Relaxed structures: Pnma NiSi(001) on Ia-3 Mg3P2(110)

6 cells of NiSi(001) on 1 of Mg3P2(110), with [2-10] along [1-1-1]; the film is strained by +3.8% and −4.4% in the plane and −0.6% along its normal. The learned potential PET-MAD placed the film on the substrate, for up to three pairs of terminations. DFT then relaxed up to 6 Å on each side of the interface, with the rest of the substrate held and the rest of the film rigid, and the same atoms of each slab alone.

The interface (60 Mg, 60 Ni, 40 P and 60 Si atoms), relaxed in r2SCAN+rVV10:
220
Lattice="10.365 0 0 -3.455 9.7722 0 0 0 48" pbc="T T F"
P 1.97 6.042 7.367
P 4.918 3.377 7.632
P -1.824 8.316 7.555
Mg 5.913 1.076 7.656
P 8.389 1.398 7.788
Mg 4.399 5.837 7.752
Mg 6.279 9.114 7.751
Mg -0.38 6.368 7.898
Mg 2.368 3.721 8.018
Mg 7.32 3.669 8.115
Mg -0.865 9.647 9.393
Mg 2.407 7.288 9.5
P 5.074 7.511 9.508
Mg -0.622 2.533 9.677
P -1.613 4.895 9.721
Mg 7.602 7.211 9.7
P 1.683 9.751 9.768
Mg 7.687 0.139 10.011
P 1.855 2.284 9.974
Mg 4.47 2.453 10.014
Mg 7.545 3.701 11.733
Mg 4.535 6.312 11.705
P -1.575 8.423 11.681
Mg -0.594 6.023 11.819
P 8.79 1.45 11.873
P 1.907 6.345 11.872
Mg 0.948 0.952 12.027
Mg 2.387 3.877 11.96
Mg 0.928 8.777 12.018
P 5.031 3.797 12.061
Mg 7.876 -0.001 13.702
P 8.474 5.002 13.778
Mg -2.626 7.52 13.757
Mg 4.284 2.156 13.923
P 1.727 2.443 13.978
Mg -0.829 2.73 14.032
P 5.182 7.329 13.978
Mg 2.626 7.139 14.199
P 1.891 9.657 14.177
Mg 5.944 4.887 14.253
P 8.801 1.106 15.894
Mg 1.055 1.015 16.009
Mg 2.489 3.903 15.955
Mg -0.966 5.869 15.956
P 5.019 3.434 16.093
P -1.891 8.32 16.093
Mg 6.305 1.204 16.232
Mg 5.855 8.374 16.23
Mg 0.605 8.662 16.177
P 1.564 6.223 16.293
Mg 6.081 4.79 17.933
Mg 9.31 2.413 17.988
P 1.564 2.558 18.009
P 5.182 0 18.209
P -1.728 4.886 18.209
Mg 2.85 7.458 18.155
Mg 4.06 2.314 18.264
P 5.346 7.214 18.409
Mg -2.4 7.36 18.43
Mg 0.829 4.982 18.485
P 5.346 3.549 20.125
Mg 6.305 1.11 20.241
Mg 1.055 1.398 20.188
Mg 0.605 8.568 20.186
P 8.801 1.452 20.325
P 1.891 6.338 20.325
Mg 5.855 8.757 20.409
Mg 7.876 3.904 20.462
Mg 4.421 5.869 20.464
P -1.891 8.666 20.525
P 5.007 0.117 22.242
Mg 4.305 2.641 22.215
Mg 0.94 4.909 22.16
P 1.752 2.471 22.362
Mg 7.756 7.044 22.39
P 5.186 7.318 22.431
Mg 2.62 7.63 22.51
Mg -0.781 2.279 22.633
Mg 2.478 0.03 22.742
P -1.587 4.768 22.695
P 1.881 5.989 24.346
Mg 5.977 8.791 24.334
Mg 5.952 0.973 24.414
Mg 4.486 5.845 24.393
P 5.003 3.406 24.567
Mg 2.372 3.508 24.591
P -1.903 8.352 24.597
P 8.535 1.353 24.688
Mg 7.521 3.735 24.718
Mg -0.611 6.155 24.721
P 4.982 7.339 26.436
Mg 7.772 0.058 26.61
P 1.697 2.176 26.561
Mg 2.406 7.049 26.603
Mg -0.768 9.499 26.574
P 1.828 9.677 26.687
P -1.702 4.933 26.848
Mg 4.387 2.443 26.931
Mg 7.478 7.382 26.875
Mg -0.819 2.428 26.962
Si -0.251 6.588 27.936
Si 6.956 2.083 28.23
Ni 1 8.346 28.324
Si 1.676 3.548 28.368
Si 6.719 5.15 28.435
Ni 4.554 6.146 28.625
Si 5.018 8.37 28.673
Ni 1.105 1.274 28.755
Ni -0.372 4.557 28.783
Ni 1.81 5.787 28.932
Ni -1.484 8.172 28.904
Ni 3.059 9.635 28.853
Ni 5.397 3.459 29.031
Ni 8.789 0.842 29.136
Si 3.197 0.177 29.304
Ni 3.206 2.357 29.626
Ni 6.688 7.132 29.551
Ni 7.848 3.686 29.677
Si 3.59 4.566 29.844
Si 2.774 7.598 29.827
Si -3.14 9.332 29.893
Si 5.251 1.355 30.021
Si -0.47 2.632 29.954
Si -1.701 6.054 29.992
Si 7.39 0.09 30.942
Si 0.565 4.987 30.874
Si 5.049 6.562 30.952
Si -0.52 8.254 31.034
Si 1.609 1.691 31.064
Si 6.277 3.349 31.192
Ni 3.617 0.633 31.609
Ni 8.283 2.138 31.605
Ni 2.475 3.819 31.638
Ni 7.099 5.502 31.598
Ni 1.357 7.032 31.579
Ni 5.919 8.699 31.584
Ni 3.626 7.911 32.144
Ni 0.174 3.05 32.187
Ni 4.768 4.691 32.227
Ni -0.945 6.27 32.195
Ni -2.134 9.509 32.244
Ni 5.945 1.347 32.255
Si 8.536 4.141 32.742
Si 1.611 8.998 32.73
Si 9.699 0.859 32.795
Si 3.927 2.534 32.804
Si 2.773 5.757 32.795
Si 7.387 7.396 32.784
Si 2.861 0.289 33.791
Si 7.468 1.918 33.791
Si 1.709 3.547 33.791
Si 6.316 5.175 33.791
Si 0.558 6.804 33.791
Si 5.164 8.433 33.791
Ni 0.857 1.411 34.343
Ni 5.464 3.04 34.343
Ni -0.295 4.668 34.343
Ni 4.312 6.297 34.343
Ni -1.446 7.926 34.343
Ni 3.16 9.555 34.343
Ni 8.919 0.597 34.999
Ni 3.161 2.225 34.999
Ni 7.768 3.854 34.999
Ni 2.009 5.483 34.999
Ni 6.616 7.112 34.999
Ni 0.858 8.74 34.999
Si 5.165 1.103 35.552
Si -0.593 2.732 35.552
Si 4.013 4.36 35.552
Si -1.745 5.989 35.552
Si 2.862 7.618 35.552
Si -2.897 9.246 35.552
Si 7.381 0.056 36.55
Si 1.622 1.685 36.55
Si 6.229 3.313 36.55
Si 0.471 4.942 36.55
Si 5.077 6.571 36.55
Si -0.681 8.2 36.55
Ni 3.622 0.56 37.093
Ni 8.229 2.188 37.093
Ni 2.471 3.817 37.093
Ni 7.077 5.446 37.093
Ni 1.319 7.074 37.093
Ni 5.926 8.703 37.093
Ni 5.945 1.38 37.75
Ni 0.187 3.008 37.75
Ni 4.794 4.637 37.75
Ni -0.965 6.266 37.75
Ni 3.642 7.894 37.75
Ni -2.116 9.523 37.75
Si 9.717 0.882 38.225
Si 3.959 2.511 38.225
Si 8.566 4.139 38.225
Si 2.807 5.768 38.225
Si 7.414 7.397 38.225
Si 1.656 9.026 38.225
Si 2.877 0.296 39.36
Si 7.484 1.925 39.36
Si 1.725 3.554 39.36
Si 6.332 5.183 39.36
Si 0.574 6.811 39.36
Si 5.18 8.44 39.36
Ni 0.93 1.44 39.765
Ni 5.536 3.068 39.765
Ni -0.222 4.697 39.765
Ni 4.385 6.326 39.765
Ni -1.374 7.955 39.765
Ni 3.233 9.583 39.765
Ni 9.02 0.635 40.401
Ni 3.261 2.264 40.401
Ni 7.868 3.893 40.401
Ni 2.11 5.521 40.401
Ni 6.716 7.15 40.401
Ni 0.958 8.779 40.401
Si 5.18 1.109 40.704
Si -0.579 2.738 40.704
Si 4.028 4.367 40.704
Si -1.73 5.995 40.704
Si 2.876 7.624 40.704
Si -2.882 9.253 40.704

The strained slab of Pnma NiSi(001) alone (60 Ni and 60 Si atoms), relaxed in r2SCAN+rVV10:
120
Lattice="10.365 0 0 -3.455 9.7722 0 0 0 25.6" pbc="T T F"
Si 6.997 1.795 6.497
Si 0.088 6.681 6.498
Si 1.867 3.725 6.951
Si 5.322 8.611 6.952
Si 2.88 0.296 7.236
Ni -0.208 4.566 7.158
Si 6.335 5.182 7.234
Ni 3.247 9.453 7.158
Ni 0.937 1.629 7.255
Ni 5.408 3.165 7.266
Ni 4.392 6.514 7.255
Ni -1.502 8.05 7.266
Ni 8.796 0.964 7.653
Ni 7.828 3.578 7.673
Ni 1.886 5.849 7.654
Ni 0.918 8.464 7.673
Ni 3.221 2.322 7.955
Ni 6.676 7.208 7.955
Si 5.143 1.018 8.142
Si -1.767 5.903 8.142
Si 3.861 4.551 8.23
Si -3.049 9.437 8.229
Si -0.545 2.794 8.434
Si 2.911 7.68 8.434
Si 7.418 0.138 9.304
Si 6.244 3.314 9.347
Si 0.507 5.024 9.304
Si -0.666 8.2 9.348
Si 1.626 1.729 9.456
Si 5.081 6.615 9.456
Ni 3.62 0.564 9.841
Ni 7.075 5.45 9.841
Ni 8.212 2.232 9.931
Ni 2.461 3.864 9.905
Ni 1.302 7.118 9.931
Ni 5.916 8.75 9.905
Ni 5.914 1.386 10.531
Ni 4.769 4.641 10.545
Ni -0.996 6.272 10.531
Ni -2.141 9.527 10.545
Ni 0.138 3.069 10.588
Ni 3.593 7.956 10.588
Si 9.663 0.896 11.103
Si 3.902 2.505 11.079
Si 8.489 4.174 11.107
Si 2.753 5.782 11.103
Si 7.357 7.391 11.079
Si 1.579 9.06 11.107
Si 2.83 0.318 12.109
Si 7.437 1.946 12.109
Si 1.678 3.575 12.109
Si 6.285 5.204 12.109
Si 0.527 6.833 12.109
Si 5.133 8.461 12.109
Ni 0.826 1.44 12.661
Ni 5.433 3.068 12.661
Ni -0.326 4.697 12.661
Ni 4.281 6.326 12.661
Ni -1.477 7.955 12.661
Ni 3.129 9.583 12.661
Ni 8.888 0.625 13.317
Ni 3.13 2.254 13.317
Ni 7.737 3.883 13.317
Ni 1.978 5.512 13.317
Ni 6.585 7.14 13.317
Ni 0.827 8.769 13.317
Si 5.134 1.132 13.87
Si -0.624 2.76 13.87
Si 3.983 4.389 13.87
Si -1.776 6.018 13.87
Si 2.831 7.646 13.87
Si -2.927 9.275 13.87
Si 7.35 0.085 14.868
Si 1.591 1.714 14.868
Si 6.198 3.342 14.868
Si 0.44 4.971 14.868
Si 5.046 6.6 14.868
Si -0.712 8.228 14.868
Ni 3.591 0.588 15.411
Ni 8.198 2.217 15.411
Ni 2.44 3.846 15.411
Ni 7.046 5.474 15.411
Ni 1.288 7.103 15.411
Ni 5.895 8.732 15.411
Ni 5.914 1.408 16.068
Ni 0.156 3.037 16.068
Ni 4.763 4.666 16.068
Ni -0.996 6.295 16.068
Ni 3.611 7.923 16.068
Ni -2.147 9.552 16.068
Si 9.687 0.911 16.543
Si 3.928 2.539 16.543
Si 8.535 4.168 16.543
Si 2.777 5.797 16.543
Si 7.383 7.426 16.543
Si 1.625 9.054 16.543
Si 2.846 0.325 17.678
Si 7.453 1.954 17.678
Si 1.695 3.583 17.678
Si 6.301 5.211 17.678
Si 0.543 6.84 17.678
Si 5.15 8.469 17.678
Ni 0.899 1.468 18.083
Ni 5.506 3.097 18.083
Ni -0.253 4.726 18.083
Ni 4.354 6.355 18.083
Ni -1.404 7.983 18.083
Ni 3.202 9.612 18.083
Ni 8.989 0.664 18.719
Ni 3.23 2.292 18.719
Ni 7.837 3.921 18.719
Ni 2.079 5.55 18.719
Ni 6.685 7.179 18.719
Ni 0.927 8.807 18.719
Si 5.149 1.138 19.022
Si -0.609 2.767 19.022
Si 3.997 4.395 19.022
Si -1.761 6.024 19.022
Si 2.846 7.653 19.022
Si -2.913 9.281 19.022

The interface (60 Mg, 60 Ni, 40 P and 60 Si atoms), relaxed in r2SCAN+rVV10:
220
Lattice="10.365 0 0 -3.455 9.7722 0 0 0 48" pbc="T T F"
P 4.991 0.206 7.384
Mg 4.308 2.537 7.524
Mg 0.942 4.81 7.536
P 5.168 7.393 7.54
P 1.788 2.481 7.611
P -1.514 4.699 7.763
Mg 7.427 6.688 7.797
Mg 2.829 7.98 7.823
Mg 2.648 0.105 8.116
Mg -0.648 2.337 8.07
P 1.909 6.114 9.437
Mg 4.548 5.986 9.539
Mg 5.895 8.783 9.504
Mg 5.914 1.007 9.572
P 5.062 3.515 9.745
P -1.925 8.296 9.669
Mg 7.559 3.778 9.805
Mg -0.598 6.092 9.844
P 8.465 1.343 9.941
Mg 2.455 3.569 9.879
Mg 2.422 7.316 11.622
Mg -0.837 9.653 11.567
P 5.008 7.455 11.652
P 5.178 0.009 11.847
Mg -0.607 2.58 11.808
P -1.721 4.902 11.844
Mg 7.49 7.204 11.895
P 1.894 2.333 12.019
Mg 7.739 0.096 12.107
Mg 4.51 2.474 12.052
P -1.564 8.435 13.747
Mg 7.515 3.682 13.808
Mg 4.51 6.284 13.81
P 8.801 1.452 13.947
Mg -0.605 5.996 13.863
P 1.891 6.338 13.947
Mg 2.4 3.871 14.031
Mg 0.966 0.983 14.085
P 5.019 3.78 14.147
Mg 0.966 8.79 14.084
Mg 7.876 -0.001 15.787
Mg -2.626 7.52 15.841
P 8.474 5.002 15.863
Mg 4.284 2.156 16.008
P 1.727 2.443 16.063
Mg -0.829 2.73 16.117
P 5.182 7.329 16.063
Mg 5.944 4.887 16.338
Mg 2.626 7.139 16.284
P 1.891 9.657 16.262
P 8.801 1.106 17.979
Mg 2.489 3.903 18.04
Mg -0.966 5.869 18.041
Mg 1.055 1.015 18.094
P 5.019 3.434 18.178
P -1.891 8.32 18.178
Mg 6.305 1.204 18.317
Mg 5.855 8.374 18.315
Mg 0.605 8.662 18.262
P 1.564 6.223 18.378
Mg 6.081 4.79 20.018
Mg 9.31 2.413 20.073
P 1.564 2.558 20.094
Mg 2.85 7.458 20.239
P 5.182 0 20.294
Mg 4.06 2.314 20.349
P -1.728 4.886 20.294
P 5.346 7.214 20.494
Mg -2.4 7.36 20.515
Mg 0.829 4.982 20.57
Mg 1.058 1.375 22.247
P 5.352 3.55 22.224
Mg 6.302 1.108 22.33
Mg 0.575 8.541 22.261
P 8.789 1.477 22.384
P 1.893 6.33 22.417
Mg 4.424 5.871 22.537
Mg 5.848 8.784 22.464
Mg 7.877 3.939 22.558
P -1.909 8.657 22.646
Mg 1.011 4.851 24.247
P 4.955 0.071 24.288
Mg 4.268 2.579 24.289
P 1.733 2.437 24.451
Mg 7.674 7.077 24.512
P 5.182 7.38 24.481
Mg 2.688 7.67 24.533
Mg -0.782 2.314 24.672
P -1.541 4.833 24.756
Mg 2.445 0 24.874
Mg 4.627 5.678 26.258
P 1.989 6.079 26.42
Mg 5.744 0.738 26.555
P 8.396 1.245 26.569
P 4.959 3.204 26.648
Mg -0.527 6.338 26.554
Mg 7.491 3.725 26.732
Mg 5.68 8.504 26.829
Mg 2.316 3.249 26.852
P -1.979 8.412 26.875
Si 2.806 0.325 28.065
Si -0.329 1.092 28.149
Si 6.526 5.947 28.097
Si 2.975 5.687 28.489
Ni 4.566 1.997 28.623
Ni -1.9 6.948 28.734
Ni 1.035 6.817 28.768
Ni 4.749 6.963 28.848
Ni 1.534 1.992 28.86
Ni 8.154 2.054 28.854
Si -0.525 5.165 29.017
Si 6.586 0.502 29.104
Ni 1.202 9.293 29.072
Ni 7.773 4.5 29.244
Ni 4.895 4.529 29.273
Ni -2.443 9.382 29.32
Ni 5.179 9.398 29.405
Ni 1.456 4.43 29.537
Si 2.948 7.905 29.783
Si -0.354 2.905 29.898
Si 6.343 2.9 29.956
Si 3.154 2.986 30.032
Si 6.571 7.722 29.998
Si -0.442 8.041 29.994
Si 4.734 1.119 30.871
Si 1.371 1.164 30.988
Si 8.291 1.213 31.022
Si -2.115 6.031 30.961
Si 1.344 6.125 31.014
Si 4.809 6.083 30.976
Ni -0.361 4.595 31.51
Ni 6.495 4.566 31.548
Ni 3.09 9.483 31.486
Ni 3.097 4.601 31.579
Ni -0.382 9.489 31.64
Ni 6.539 9.465 31.594
Ni 3.096 2.147 32.224
Ni 6.487 2.128 32.172
Ni -0.36 2.161 32.189
Ni -0.399 7.042 32.202
Ni 3.07 7.048 32.152
Ni 6.551 7.018 32.2
Si 8.249 3.658 32.725
Si 4.798 8.549 32.74
Si 1.358 3.677 32.75
Si 4.801 3.674 32.775
Si -2.117 8.562 32.776
Si 1.371 8.563 32.76
Si 3.074 0.532 33.766
Si 6.529 0.532 33.766
Si 9.984 0.532 33.766
Si -0.381 5.418 33.766
Si 3.074 5.418 33.766
Si 6.529 5.418 33.766
Ni 1.348 2.047 34.318
Ni 4.803 2.047 34.318
Ni 8.258 2.047 34.318
Ni -2.107 6.933 34.318
Ni 1.348 6.933 34.318
Ni 4.803 6.933 34.318
Ni 1.348 4.489 34.974
Ni 4.803 4.489 34.974
Ni 8.258 4.489 34.974
Ni -2.107 9.375 34.974
Ni 1.348 9.375 34.974
Ni 4.803 9.375 34.974
Si -0.38 2.974 35.527
Si 3.075 2.974 35.527
Si 6.53 2.974 35.527
Si -0.38 7.86 35.527
Si 3.075 7.86 35.527
Si 6.53 7.86 35.527
Si 1.345 1.234 36.525
Si 4.8 1.234 36.525
Si 8.255 1.234 36.525
Si -2.11 6.12 36.525
Si 1.345 6.12 36.525
Si 4.8 6.12 36.525
Ni -0.382 4.61 37.067
Ni 3.073 4.61 37.067
Ni 6.528 4.61 37.067
Ni -0.382 9.496 37.067
Ni 3.073 9.496 37.067
Ni 6.528 9.496 37.067
Ni -0.381 2.146 37.725
Ni 3.074 2.146 37.725
Ni 6.529 2.146 37.725
Ni -0.381 7.032 37.725
Ni 3.074 7.032 37.725
Ni 6.529 7.032 37.725
Si 1.345 3.642 38.2
Si 4.8 3.642 38.2
Si 8.255 3.642 38.2
Si -2.11 8.528 38.2
Si 1.345 8.528 38.2
Si 4.801 8.528 38.2
Si 3.072 0.514 39.335
Si 6.527 0.514 39.335
Si 9.982 0.514 39.335
Si -0.383 5.4 39.335
Si 3.072 5.4 39.335
Si 6.527 5.4 39.335
Ni 1.345 1.969 39.74
Ni 4.8 1.969 39.74
Ni 8.255 1.969 39.74
Ni -2.11 6.855 39.74
Ni 1.345 6.855 39.74
Ni 4.8 6.855 39.74
Ni 1.346 4.382 40.376
Ni 4.801 4.382 40.376
Ni 8.256 4.382 40.376
Ni -2.109 9.268 40.376
Ni 1.346 9.268 40.376
Ni 4.801 9.268 40.376
Si -0.381 2.958 40.679
Si 3.074 2.958 40.679
Si 6.529 2.958 40.679
Si -0.381 7.844 40.679
Si 3.074 7.844 40.679
Si 6.529 7.844 40.679
